Relaxed structures: P6/mmm ThIr5(0001) on Fm-3m Li3Sb(110)

5 cells of ThIr5(0001) on 4 of Li3Sb(110), with [1-100] along [1-10]; the film is strained by +0.9% and −1.1% in the plane and +0.3% along its normal. The learned potential PET-MAD placed the film on the substrate, for up to three pairs of terminations. DFT then relaxed up to 6 Å on each side of the interface, with the rest of the substrate held and the rest of the film rigid, and the same atoms of each slab alone.

The interface (75 Ir, 120 Li, 40 Sb and 15 Th atoms), relaxed in r2SCAN+rVV10:
250
Lattice="-9.2287 0 0 -4.6144 -13.0514 0 0 0 48" pbc="T T F"
Sb -11.531 -13.047 7.143
Sb -6.916 -13.047 7.143
Li -9.223 -11.644 7.083
Li -4.608 -11.644 7.083
Li -9.222 -7.932 7.09
Li -4.608 -7.932 7.09
Sb -11.531 -6.521 7.143
Sb -6.916 -6.521 7.143
Li -9.223 -5.118 7.083
Li -4.608 -5.118 7.083
Li -9.222 -1.406 7.09
Li -4.608 -1.406 7.09
Li -11.529 -9.791 7.413
Li -6.914 -9.791 7.413
Li -6.914 -3.265 7.413
Li -2.3 -3.265 7.413
Sb -9.227 -9.786 9.316
Sb -4.613 -9.786 9.316
Sb -9.227 -3.261 9.316
Sb -4.613 -3.261 9.316
Li -11.535 -11.479 9.444
Li -6.92 -11.479 9.444
Li -11.535 -8.096 9.442
Li -6.921 -8.096 9.442
Li -9.232 -6.526 9.425
Li -4.617 -6.526 9.425
Li -6.92 -4.953 9.444
Li -2.306 -4.953 9.444
Li -6.921 -1.57 9.442
Li -2.307 -1.57 9.442
Li -4.617 0 9.425
Li -0.003 0 9.425
Li -9.229 -11.42 11.709
Li -4.614 -11.42 11.709
Li -11.536 -9.789 11.709
Li -6.921 -9.789 11.709
Li -9.229 -8.157 11.709
Li -4.614 -8.157 11.709
Sb -6.922 -6.526 11.709
Sb -2.307 -6.526 11.709
Li -9.229 -4.894 11.709
Li -4.614 -4.894 11.709
Li -6.921 -3.263 11.709
Li -2.307 -3.263 11.709
Li -9.229 -1.631 11.709
Li -4.614 -1.631 11.709
Sb -6.921 0 11.709
Sb -2.307 0 11.709
Li -11.536 -11.42 14.016
Li -6.922 -11.42 14.016
Sb -9.229 -9.789 14.016
Sb -4.614 -9.789 14.016
Li -11.536 -8.157 14.016
Li -6.921 -8.157 14.016
Li -9.229 -6.526 14.016
Li -4.614 -6.526 14.016
Li -6.921 -4.894 14.016
Li -2.307 -4.894 14.016
Sb -9.229 -3.263 14.016
Sb -4.614 -3.263 14.016
Li -6.921 -1.631 14.016
Li -2.307 -1.631 14.016
Li -4.614 0 14.016
Li 0 0 14.016
Li -9.229 -11.42 16.323
Li -4.614 -11.42 16.323
Li -11.536 -9.789 16.323
Li -6.921 -9.789 16.323
Li -9.229 -8.157 16.323
Li -4.614 -8.157 16.323
Sb -6.922 -6.526 16.323
Sb -2.307 -6.526 16.323
Li -9.229 -4.894 16.323
Li -4.614 -4.894 16.323
Li -6.921 -3.263 16.323
Li -2.307 -3.263 16.323
Li -9.229 -1.631 16.323
Li -4.614 -1.631 16.323
Sb -6.921 0 16.323
Sb -2.307 0 16.323
Li -11.536 -11.42 18.63
Li -6.922 -11.42 18.63
Sb -9.229 -9.789 18.63
Sb -4.614 -9.789 18.63
Li -11.536 -8.157 18.63
Li -6.921 -8.157 18.63
Li -9.229 -6.526 18.63
Li -4.614 -6.526 18.63
Li -6.921 -4.894 18.63
Li -2.307 -4.894 18.63
Sb -9.229 -3.263 18.63
Sb -4.614 -3.263 18.63
Li -6.921 -1.631 18.63
Li -2.307 -1.631 18.63
Li -4.614 0 18.63
Li 0 0 18.63
Li -9.229 -11.42 20.937
Li -4.614 -11.42 20.937
Li -11.536 -9.789 20.937
Li -6.921 -9.789 20.937
Li -9.229 -8.157 20.937
Li -4.614 -8.157 20.937
Sb -6.922 -6.526 20.937
Sb -2.307 -6.526 20.937
Li -9.229 -4.894 20.937
Li -4.614 -4.894 20.937
Li -6.921 -3.263 20.937
Li -2.307 -3.263 20.937
Li -9.229 -1.631 20.937
Li -4.614 -1.631 20.937
Sb -6.921 0 20.937
Sb -2.307 0 20.937
Li -11.536 -11.42 23.244
Li -6.922 -11.42 23.244
Sb -9.229 -9.789 23.244
Sb -4.614 -9.789 23.244
Li -11.536 -8.157 23.244
Li -6.921 -8.157 23.244
Li -9.229 -6.526 23.244
Li -4.614 -6.526 23.244
Li -6.921 -4.894 23.244
Li -2.307 -4.894 23.244
Sb -9.229 -3.263 23.244
Sb -4.614 -3.263 23.244
Li -6.921 -1.631 23.244
Li -2.307 -1.631 23.244
Li -4.614 0 23.244
Li 0 0 23.244
Li -9.253 -1.502 25.405
Sb -11.548 -12.993 25.458
Sb -6.921 -13.023 25.477
Li -9.221 -11.539 25.486
Li -4.645 -11.488 25.483
Li -11.488 -9.842 25.496
Li -4.722 -8.174 25.464
Li -9.237 -4.918 25.479
Li -4.536 -4.935 25.546
Li -4.566 -1.514 25.491
Li -6.988 -9.965 25.621
Li -9.128 -8.116 25.562
Sb -11.548 -6.638 25.67
Sb -6.893 -6.491 25.673
Li -2.208 -3.23 25.741
Li -6.887 -3.084 25.862
Sb -9.083 -2.971 27.668
Li -1.892 -1.413 27.799
Li -13.068 -13.044 27.858
Sb -8.885 -10.275 27.942
Sb -5.368 -10.312 27.947
Li -5.635 -0.001 27.902
Li -10.471 -7.717 28.022
Li -3.969 -7.554 27.994
Li -8.49 -5.609 27.964
Li -5.852 -5.22 28.035
Sb -4.242 -2.768 27.967
Li -2.516 -5.188 29.038
Li -7.303 -12.703 29.146
Li -11.776 -10.401 29.142
Li -7.112 -7.783 29.056
Li -6.941 -2.57 29.193
Ir -9.344 -1.348 29.982
Ir -4.846 -11.771 30.076
Ir -9.567 -11.693 30.108
Ir -4.75 -9.087 30.135
Ir -9.522 -9.036 30.137
Ir -9.479 -3.94 30.078
Ir -4.843 -1.238 30.116
Ir -7.163 -10.328 30.169
Ir -9.484 -6.482 30.185
Ir -4.916 -6.521 30.205
Ir -4.85 -3.947 30.207
Ir -2.516 -2.57 30.233
Ir -11.783 -12.999 30.325
Ir -11.783 -7.751 30.342
Ir -7.17 -5.206 30.347
Ir -10.034 -2.569 32.235
Ir -8.922 -0.079 32.249
Ir -10.113 -12.995 32.291
Th -7.197 -12.989 32.301
Ir -8.826 -10.402 32.269
Ir -5.491 -10.44 32.252
Ir -10.116 -7.762 32.333
Th -7.171 -7.824 32.346
Ir -4.213 -7.792 32.338
Ir -8.88 -5.155 32.321
Ir -4.143 -2.559 32.292
Th -11.787 -10.404 32.392
Ir -5.558 -5.237 32.351
Th -2.589 -5.181 32.366
Th -7.087 -2.567 32.386
Ir -7.163 -10.361 34.341
Ir -2.534 -2.527 34.347
Ir -11.788 -12.978 34.362
Ir -11.783 -7.758 34.404
Ir -7.178 -5.115 34.403
Ir -9.426 -11.73 34.502
Ir -4.912 -11.746 34.489
Ir -9.518 -9.126 34.515
Ir -4.808 -9.144 34.51
Ir -9.42 -6.513 34.541
Ir -9.539 -3.903 34.526
Ir -4.809 -3.898 34.503
Ir -9.42 -1.306 34.524
Ir -4.894 -1.287 34.51
Ir -4.919 -6.522 34.55
Th -7.159 -13.014 36.404
Th -11.774 -10.403 36.404
Th -7.159 -7.793 36.404
Th -2.545 -5.183 36.404
Th -7.159 -2.573 36.404
Ir -13.249 -13.004 36.68
Ir -10.31 -13.007 36.683
Ir -8.635 -10.394 36.68
Ir -5.696 -10.397 36.683
Ir -10.31 -7.786 36.683
Ir -4.021 -7.783 36.68
Ir -8.635 -5.173 36.68
Ir -5.696 -5.176 36.683
Ir -4.021 -2.563 36.68
Ir -1.081 -2.566 36.683
Ir -9.273 -11.827 38.755
Ir -5.046 -11.826 38.759
Ir -9.66 -9.216 38.759
Ir -4.659 -9.217 38.755
Ir -9.273 -6.607 38.755
Ir -5.046 -6.606 38.759
Ir -9.66 -3.995 38.759
Ir -4.659 -3.996 38.755
Ir -9.273 -1.386 38.755
Ir -5.045 -1.385 38.759
Ir -11.776 -12.838 38.904
Ir -7.161 -10.228 38.904
Ir -11.776 -7.618 38.904
Ir -7.161 -5.008 38.904
Ir -2.547 -2.397 38.904
Th -7.167 -12.998 40.614
Th -11.782 -10.387 40.614
Th -7.167 -7.777 40.614
Th -2.553 -5.167 40.614
Th -7.167 -2.556 40.614
Ir -9.097 -10.449 41.03
Ir -5.249 -10.445 41.025
Ir -9.864 -7.835 41.025
Ir -4.482 -7.839 41.03
Ir -9.097 -5.229 41.03
Ir -5.249 -5.224 41.025
Ir -9.864 -2.614 41.025
Ir -4.482 -2.619 41.03
Ir -9.097 -0.008 41.03
Ir -5.249 -0.004 41.025

The strained slab of P6/mmm ThIr5(0001) alone (75 Ir and 15 Th atoms), relaxed in r2SCAN+rVV10:
90
Lattice="-9.2287 0 0 -4.6144 -13.0514 0 0 0 24" pbc="T T F"
Ir -9.441 -11.709 6.55
Ir -4.824 -9.101 6.548
Ir -9.44 -6.489 6.546
Ir -4.824 -3.881 6.548
Ir -9.44 -1.27 6.548
Ir -4.895 -11.721 6.577
Ir -9.51 -9.112 6.579
Ir -4.896 -6.501 6.58
Ir -9.513 -3.891 6.579
Ir -4.896 -1.281 6.577
Ir -11.769 -12.946 6.7
Ir -7.154 -10.334 6.7
Ir -11.769 -7.726 6.7
Ir -7.155 -5.117 6.7
Ir -2.541 -2.503 6.7
Th -7.164 -12.989 8.449
Th -11.775 -10.38 8.45
Th -7.165 -2.55 8.448
Th -7.161 -7.77 8.451
Th -2.551 -5.159 8.452
Ir -13.437 -13.031 8.73
Ir -10.117 -12.98 8.734
Ir -8.819 -10.421 8.731
Ir -5.499 -10.368 8.734
Ir -10.114 -7.752 8.734
Ir -4.204 -7.816 8.731
Ir -8.823 -5.207 8.73
Ir -5.503 -5.143 8.735
Ir -4.208 -2.591 8.73
Ir -10.118 -2.534 8.735
Ir -11.779 -12.941 10.77
Ir -7.163 -10.331 10.77
Ir -11.778 -7.721 10.77
Ir -7.164 -5.11 10.77
Ir -2.55 -2.5 10.77
Ir -9.407 -11.732 10.913
Ir -4.92 -11.732 10.898
Ir -9.534 -9.121 10.897
Ir -4.792 -9.122 10.915
Ir -9.406 -6.512 10.916
Ir -4.92 -6.511 10.895
Ir -9.534 -3.901 10.896
Ir -4.792 -3.901 10.915
Ir -9.406 -1.291 10.914
Ir -4.92 -1.291 10.898
Th -7.157 -13.004 12.789
Th -11.771 -10.394 12.789
Th -7.157 -7.783 12.789
Th -2.542 -5.173 12.789
Th -7.157 -2.563 12.789
Ir -13.247 -12.994 13.065
Ir -10.307 -12.997 13.068
Ir -8.632 -10.384 13.065
Ir -5.693 -10.387 13.068
Ir -10.307 -7.777 13.068
Ir -4.018 -7.774 13.065
Ir -8.632 -5.163 13.065
Ir -5.693 -5.166 13.068
Ir -4.018 -2.553 13.065
Ir -1.079 -2.556 13.068
Ir -9.271 -11.818 15.14
Ir -5.043 -11.817 15.144
Ir -9.657 -9.206 15.144
Ir -4.656 -9.207 15.14
Ir -9.271 -6.597 15.14
Ir -5.043 -6.596 15.144
Ir -9.657 -3.986 15.144
Ir -4.656 -3.987 15.14
Ir -9.271 -1.376 15.14
Ir -5.043 -1.375 15.144
Ir -11.773 -12.829 15.289
Ir -7.159 -10.218 15.289
Ir -11.773 -7.608 15.289
Ir -7.159 -4.998 15.289
Ir -2.544 -2.387 15.289
Th -7.164 -12.988 17
Th -11.779 -10.377 17
Th -7.164 -7.767 17
Th -2.55 -5.157 17
Th -7.164 -2.547 17
Ir -13.708 -13.05 17.415
Ir -9.861 -13.046 17.41
Ir -9.094 -10.44 17.415
Ir -5.247 -10.435 17.41
Ir -9.861 -7.825 17.41
Ir -4.48 -7.83 17.415
Ir -9.094 -5.219 17.415
Ir -5.247 -5.215 17.41
Ir -9.861 -2.604 17.41
Ir -4.479 -2.609 17.415

The interface (75 Ir, 120 Li, 40 Sb and 15 Th atoms), relaxed in r2SCAN+rVV10:
250
Lattice="-9.2287 0 0 -4.6144 -13.0514 0 0 0 48" pbc="T T F"
Li -9.223 -11.644 7.124
Li -4.608 -11.644 7.124
Li -9.222 -7.932 7.131
Li -4.608 -7.932 7.131
Li -9.223 -5.118 7.124
Li -4.608 -5.118 7.124
Li -9.222 -1.406 7.131
Li -4.608 -1.406 7.131
Sb -11.531 -13.047 7.184
Sb -6.916 -13.047 7.184
Sb -11.531 -6.521 7.184
Sb -6.916 -6.521 7.184
Li -11.529 -9.791 7.453
Li -6.914 -9.791 7.453
Li -6.914 -3.265 7.453
Li -2.3 -3.265 7.453
Sb -9.227 -9.786 9.357
Sb -4.613 -9.786 9.357
Sb -9.227 -3.261 9.357
Sb -4.613 -3.261 9.357
Li -11.535 -11.479 9.485
Li -6.92 -11.479 9.485
Li -11.535 -8.096 9.483
Li -6.921 -8.096 9.483
Li -9.232 -6.526 9.466
Li -4.617 -6.526 9.466
Li -6.92 -4.953 9.485
Li -2.306 -4.953 9.485
Li -6.921 -1.57 9.483
Li -2.307 -1.57 9.483
Li -4.617 0 9.466
Li -0.003 0 9.466
Li -9.229 -11.42 11.749
Li -4.614 -11.42 11.749
Li -11.536 -9.789 11.749
Li -6.921 -9.789 11.749
Li -9.229 -8.157 11.749
Li -4.614 -8.157 11.749
Sb -6.922 -6.526 11.749
Sb -2.307 -6.526 11.749
Li -9.229 -4.894 11.749
Li -4.614 -4.894 11.749
Li -6.921 -3.263 11.749
Li -2.307 -3.263 11.749
Li -9.229 -1.631 11.749
Li -4.614 -1.631 11.749
Sb -6.921 0 11.749
Sb -2.307 0 11.749
Li -11.536 -11.42 14.057
Li -6.922 -11.42 14.057
Sb -9.229 -9.789 14.057
Sb -4.614 -9.789 14.057
Li -11.536 -8.157 14.057
Li -6.921 -8.157 14.057
Li -9.229 -6.526 14.057
Li -4.614 -6.526 14.057
Li -6.921 -4.894 14.057
Li -2.307 -4.894 14.057
Sb -9.229 -3.263 14.057
Sb -4.614 -3.263 14.057
Li -6.921 -1.631 14.057
Li -2.307 -1.631 14.057
Li -4.614 0 14.057
Li 0 0 14.057
Li -9.229 -11.42 16.364
Li -4.614 -11.42 16.364
Li -11.536 -9.789 16.364
Li -6.921 -9.789 16.364
Li -9.229 -8.157 16.364
Li -4.614 -8.157 16.364
Sb -6.922 -6.526 16.364
Sb -2.307 -6.526 16.364
Li -9.229 -4.894 16.364
Li -4.614 -4.894 16.364
Li -6.921 -3.263 16.364
Li -2.307 -3.263 16.364
Li -9.229 -1.631 16.364
Li -4.614 -1.631 16.364
Sb -6.921 0 16.364
Sb -2.307 0 16.364
Li -11.536 -11.42 18.671
Li -6.922 -11.42 18.671
Sb -9.229 -9.789 18.671
Sb -4.614 -9.789 18.671
Li -11.536 -8.157 18.671
Li -6.921 -8.157 18.671
Li -9.229 -6.526 18.671
Li -4.614 -6.526 18.671
Li -6.921 -4.894 18.671
Li -2.307 -4.894 18.671
Sb -9.229 -3.263 18.671
Sb -4.614 -3.263 18.671
Li -6.921 -1.631 18.671
Li -2.307 -1.631 18.671
Li -4.614 0 18.671
Li 0 0 18.671
Li -9.229 -11.42 20.978
Li -4.614 -11.42 20.978
Li -11.536 -9.789 20.978
Li -6.921 -9.789 20.978
Li -9.229 -8.157 20.978
Li -4.614 -8.157 20.978
Sb -6.922 -6.526 20.978
Sb -2.307 -6.526 20.978
Li -9.229 -4.894 20.978
Li -4.614 -4.894 20.978
Li -6.921 -3.263 20.978
Li -2.307 -3.263 20.978
Li -9.229 -1.631 20.978
Li -4.614 -1.631 20.978
Sb -6.921 0 20.978
Sb -2.307 0 20.978
Li -11.536 -11.42 23.285
Li -6.922 -11.42 23.285
Sb -9.229 -9.789 23.285
Sb -4.614 -9.789 23.285
Li -11.536 -8.157 23.285
Li -6.921 -8.157 23.285
Li -9.229 -6.526 23.285
Li -4.614 -6.526 23.285
Li -6.921 -4.894 23.285
Li -2.307 -4.894 23.285
Sb -9.229 -3.263 23.285
Sb -4.614 -3.263 23.285
Li -6.921 -1.631 23.285
Li -2.307 -1.631 23.285
Li -4.614 0 23.285
Li 0 0 23.285
Li -11.465 -9.79 25.409
Sb -6.916 -12.996 25.549
Li -9.244 -11.443 25.533
Li -4.57 -11.404 25.536
Li -2.295 -3.323 25.501
Li -9.255 -1.611 25.501
Li -4.588 -1.618 25.483
Li -4.646 -8.194 25.635
Li -9.2 -8.128 25.632
Sb -6.914 -6.527 25.557
Li -9.189 -4.891 25.559
Li -4.648 -4.904 25.63
Sb -6.929 -0.021 25.609
Sb -2.317 -6.535 25.792
Li -6.924 -9.869 25.885
Li -6.924 -3.192 25.893
Li -2.269 -1.648 27.611
Li -11.453 -11.286 27.743
Li -4.74 -0.063 27.745
Li -4.652 -13.028 27.762
Sb -9.196 -3.13 27.845
Sb -4.735 -3.033 27.849
Sb -9.115 -9.923 27.887
Sb -4.802 -10.068 28.015
Li -11.566 -8.523 27.954
Li -6.986 -7.867 27.97
Li -9.463 -6.265 27.978
Li -6.753 -5.192 27.986
Li -4.361 -6.662 28.118
Li -2.43 -4.511 28.088
Li -7.082 -11.77 28.189
Li -7.029 -1.436 28.24
Ir -5.319 -11.872 30.042
Ir -9.092 -11.8 30.002
Ir -4.296 -4.426 30.033
Ir -9.075 -1.447 29.997
Ir -5.11 -1.43 30.019
Ir -3.893 -8.788 30.13
Ir -9.941 -4.325 30.073
Ir -10.419 -9.445 30.157
Ir -8.244 -6.401 30.216
Ir -5.734 -6.737 30.285
Th -7.153 -9.411 30.641
Th -2.39 -6.562 30.75
Th -7.099 -3.827 30.722
Th -2.501 -1.455 30.722
Th -11.84 -11.963 30.803
Ir -7.146 -11.902 32.237
Ir -9.458 -7.942 32.215
Ir -2.519 -4.116 32.257
Ir -4.909 -0.081 32.336
Ir -9.376 -10.53 32.41
Ir -4.909 -10.514 32.352
Ir -11.766 -9.354 32.422
Ir -4.957 -5.298 32.445
Ir -9.499 -2.739 32.356
Ir -4.74 -2.708 32.391
Ir -7.141 -1.497 32.354
Ir -0.183 -0.112 32.386
Ir -4.759 -7.933 32.45
Ir -9.292 -5.301 32.478
Ir -7.127 -6.787 32.566
Ir -8.606 -11.924 34.502
Ir -5.679 -11.829 34.489
Ir -10.162 -9.185 34.508
Ir -8.819 -6.793 34.547
Ir -3.937 -4.065 34.512
Ir -10.346 -4.033 34.519
Ir -8.664 -1.528 34.514
Ir -5.607 -1.464 34.512
Ir -4.097 -9.357 34.559
Th -7.137 -9.265 34.641
Ir -5.566 -6.659 34.597
Th -11.743 -11.91 34.742
Th -2.573 -6.714 34.678
Th -7.133 -4.104 34.717
Th -2.501 -1.41 34.675
Ir -7.146 -12.12 36.735
Ir -9.24 -10.47 36.715
Ir -5.052 -10.471 36.715
Ir -11.76 -9.51 36.735
Ir -9.666 -7.86 36.715
Ir -4.626 -7.859 36.715
Ir -7.146 -6.899 36.735
Ir -5.052 -5.25 36.715
Ir -9.24 -5.249 36.715
Ir -2.531 -4.289 36.735
Ir -9.666 -2.64 36.715
Ir -4.626 -2.639 36.715
Ir -7.146 -1.679 36.735
Ir -5.052 -0.03 36.715
Ir -0.011 -0.029 36.715
Th -11.754 -11.913 38.854
Ir -8.703 -11.911 38.881
Ir -5.587 -11.906 38.881
Ir -10.201 -9.296 38.881
Th -7.139 -9.303 38.854
Ir -4.089 -9.3 38.881
Ir -8.703 -6.69 38.881
Ir -5.587 -6.686 38.881
Th -2.525 -6.693 38.854
Ir -10.201 -4.075 38.881
Th -7.139 -4.082 38.854
Ir -4.089 -4.08 38.881
Ir -8.703 -1.47 38.881
Ir -5.587 -1.465 38.881
Th -2.525 -1.472 38.854
Ir -7.145 -11.951 40.95
Ir -9.422 -10.584 40.984
Ir -4.871 -10.583 40.987
Ir -11.76 -9.341 40.95
Ir -9.485 -7.973 40.987
Ir -4.808 -7.973 40.984
Ir -7.145 -6.73 40.95
Ir -9.422 -5.363 40.984
Ir -4.871 -5.363 40.987
Ir -2.531 -4.12 40.95
Ir -9.485 -2.753 40.987
Ir -4.808 -2.753 40.984
Ir -7.145 -1.51 40.95
Ir -4.871 -0.142 40.987
Ir -0.193 -0.143 40.984

The strained slab of P6/mmm ThIr5(0001) alone (75 Ir and 15 Th atoms), relaxed in r2SCAN+rVV10:
90
Lattice="-9.2287 0 0 -4.6144 -13.0514 0 0 0 24" pbc="T T F"
Ir -9.097 -11.903 6.625
Ir -5.144 -11.904 6.624
Ir -9.758 -9.293 6.624
Ir -4.484 -9.292 6.624
Ir -9.099 -6.68 6.625
Ir -5.143 -6.681 6.624
Ir -9.759 -4.071 6.624
Ir -4.483 -4.07 6.625
Ir -9.097 -1.461 6.626
Ir -5.144 -1.462 6.625
Th -11.736 -11.917 6.959
Th -7.122 -9.307 6.958
Th -2.507 -6.701 6.957
Th -7.122 -4.09 6.96
Th -2.507 -1.478 6.959
Ir -7.118 -12.013 8.675
Ir -11.732 -9.404 8.677
Ir -7.118 -6.793 8.677
Ir -2.504 -4.182 8.674
Ir -7.118 -1.572 8.675
Ir -9.31 -10.553 8.902
Ir -4.923 -10.555 8.899
Ir -9.536 -7.945 8.899
Ir -4.696 -7.943 8.901
Ir -9.311 -5.332 8.902
Ir -4.921 -5.335 8.9
Ir -9.536 -2.725 8.901
Ir -4.697 -2.722 8.904
Ir -4.923 -0.114 8.9
Ir -0.081 -0.112 8.903
Ir -8.518 -11.954 10.963
Th -11.733 -11.923 11.021
Ir -5.722 -11.948 10.961
Ir -10.333 -9.338 10.961
Th -7.118 -9.313 11.02
Ir -3.907 -9.343 10.963
Ir -8.522 -6.733 10.963
Ir -5.717 -6.727 10.961
Th -2.504 -6.707 11.02
Ir -10.337 -4.117 10.96
Th -7.118 -4.096 11.022
Ir -3.902 -4.123 10.962
Ir -8.517 -1.513 10.963
Ir -5.723 -1.507 10.961
Th -2.504 -1.484 11.021
Ir -9.207 -10.511 13.136
Ir -5.019 -10.512 13.135
Ir -9.634 -7.902 13.135
Ir -4.593 -7.901 13.136
Ir -9.207 -5.29 13.136
Ir -5.019 -5.292 13.135
Ir -9.634 -2.681 13.135
Ir -4.593 -2.68 13.136
Ir -9.207 -0.07 13.136
Ir -5.019 -0.071 13.135
Ir -7.113 -12.161 13.156
Ir -11.728 -9.551 13.156
Ir -7.113 -6.941 13.156
Ir -2.499 -4.33 13.156
Ir -7.113 -1.72 13.156
Th -11.721 -11.955 15.274
Ir -8.671 -11.952 15.302
Ir -5.554 -11.947 15.302
Ir -10.168 -9.337 15.302
Th -7.107 -9.344 15.274
Ir -4.056 -9.342 15.302
Ir -8.671 -6.731 15.302
Ir -5.554 -6.727 15.302
Th -2.492 -6.734 15.274
Ir -10.168 -4.117 15.302
Th -7.107 -4.124 15.274
Ir -4.056 -4.121 15.302
Ir -8.671 -1.511 15.302
Ir -5.554 -1.506 15.302
Th -2.492 -1.514 15.274
Ir -7.113 -11.992 17.371
Ir -9.389 -10.625 17.405
Ir -4.838 -10.625 17.408
Ir -11.727 -9.382 17.371
Ir -9.453 -8.014 17.408
Ir -4.775 -8.015 17.405
Ir -7.112 -6.771 17.371
Ir -9.389 -5.404 17.405
Ir -4.838 -5.404 17.408
Ir -2.498 -4.161 17.371
Ir -9.453 -2.794 17.408
Ir -4.775 -2.794 17.405
Ir -7.113 -1.551 17.371
Ir -4.838 -0.184 17.408
Ir -0.161 -0.184 17.405
